Relaxed structures: In0.5Al0.3125Ga0.1875As/Al0.0625Ga0.9375As0.875Sb0.125 on InP(001)

Each layer is strained to the substrate's lattice, and an alloy is one quasirandom cell.

Bulk Al0.0625Ga0.9375As0.875Sb0.125, strained in its (001) plane (1 Al, 14 As, 15 Ga and 2 Sb atoms), relaxed in r2SCAN+rVV10:
32
Lattice="8.3226 0 0 0 8.3226 0 0 0 11.1034" pbc="T T T"
Ga 0.09 0.001 0.623
Ga 4.076 0.018 0.593
Ga 4.155 4.142 0.661
Ga 0.005 4.16 0.687
As 2.102 0.017 2.057
Sb 6.227 0.009 2.061
As 2.098 4.146 2.055
As 6.223 4.143 2.053
Al 2.184 6.237 3.386
Ga 2.088 2.088 3.471
Ga 6.238 2.169 3.541
Ga 6.144 6.143 3.474
As 0.013 2.102 4.884
As 4.15 2.099 4.886
Sb 0.011 6.228 4.876
As 4.142 6.223 4.891
Ga 4.162 0.007 6.254
Ga 8.318 0.09 6.315
Ga 0.012 4.078 6.345
Ga 4.146 4.154 6.28
As 2.09 0.017 7.656
As 6.23 0.019 7.66
As 2.092 4.145 7.663
As 6.23 4.144 7.666
Ga 2.093 2.095 9.021
Ga 6.228 2.08 9.043
Ga 2.08 6.228 9
Ga 6.243 6.244 9.022
As 0.015 2.092 10.386
As 4.146 2.093 10.378
As 0.018 6.231 10.385
As 4.145 6.23 10.381

A superlattice of the two layers (11 Al, 44 As, 27 Ga, 10 In and 4 Sb atoms), relaxed in r2SCAN:
96
Lattice="8.3226 0 0 0 8.3226 0 0 0 34.2095" pbc="T T T"
Al 4.121 4.165 0.718
Al 4.143 8.31 0.702
In 0.018 0.076 0.814
Al 0.039 4.083 0.818
As 6.216 4.213 2.062
As 2.109 4.127 2.181
As 6.105 8.25 2.179
As 2.22 0.016 2.256
Ga 6.199 6.198 3.539
Al 2.136 2.096 3.617
In 6.17 2.107 3.643
Ga 2.115 6.21 3.561
As 8.316 6.236 4.858
As 0.109 2.07 4.987
As 4.16 6.129 4.984
As 4.03 2.179 5.159
In 0.04 4.196 6.511
Al 4.128 4.204 6.53
In 0.041 8.273 6.515
In 4.127 8.266 6.536
As 6.139 4.168 7.921
As 6.25 0 8.042
As 2.191 4.272 8.043
As 2.08 8.21 8.164
In 2.119 2.116 9.569
In 6.199 2.121 9.559
Ga 2.118 6.202 9.569
In 6.206 6.208 9.559
As 0.103 6.124 10.967
As 8.316 2.195 11.09
As 4.057 6.238 11.098
As 4.163 2.076 11.222
Al 0.028 4.204 12.483
Al 4.136 4.195 12.505
In 0.039 8.279 12.466
Al 4.123 8.281 12.519
As 6.25 4.287 13.813
As 2.075 4.164 13.892
As 6.159 8.201 13.893
As 2.165 8.315 14.015
Al 2.082 2.12 15.304
In 6.244 2.1 15.291
Ga 2.092 6.196 15.328
Ga 6.23 6.224 15.348
As 4.059 2.12 16.737
As 0.02 6.225 16.712
As 4.143 6.21 16.732
As 0.105 2.103 16.764
Ga 4.059 0.02 18.035
Ga 4.142 4.148 18.142
Ga 0.11 8.314 18.074
Ga 0.023 4.174 18.155
As 2.105 0.005 19.529
Sb 6.226 0.014 19.494
As 6.227 4.14 19.511
As 2.097 4.161 19.547
Ga 2.087 2.087 20.941
Ga 6.14 6.15 20.926
Al 2.185 6.243 20.877
Ga 6.24 2.164 21
Sb 0.002 6.234 22.347
As 0.01 2.101 22.356
As 4.153 2.098 22.355
As 4.15 6.228 22.366
Ga 4.165 0.011 23.735
Ga 8.316 0.092 23.792
Ga 0.01 4.082 23.817
Ga 4.149 4.155 23.755
As 2.087 0.019 25.136
As 6.233 0.021 25.144
As 2.091 4.148 25.143
As 6.231 4.146 25.149
Ga 2.091 2.095 26.508
Ga 6.232 2.08 26.528
Ga 2.079 6.233 26.489
Ga 6.244 6.247 26.511
As 0.013 2.093 27.883
As 4.149 2.09 27.861
As 0.016 6.235 27.885
As 4.147 6.24 27.871
Ga 0.088 0.005 29.237
Ga 4.084 0.026 29.204
Ga 4.158 4.141 29.241
Ga 0.003 4.161 29.293
As 2.116 4.148 30.638
As 2.105 0.029 30.667
Sb 6.228 0.014 30.693
As 6.206 4.147 30.654
Al 2.195 6.235 31.971
Ga 2.104 2.11 32.083
Ga 6.124 6.135 32.098
Ga 6.223 2.188 32.167
Sb 0.031 6.148 33.446
As 0.02 2.191 33.478
As 4.111 6.223 33.525
As 4.142 2.095 33.551
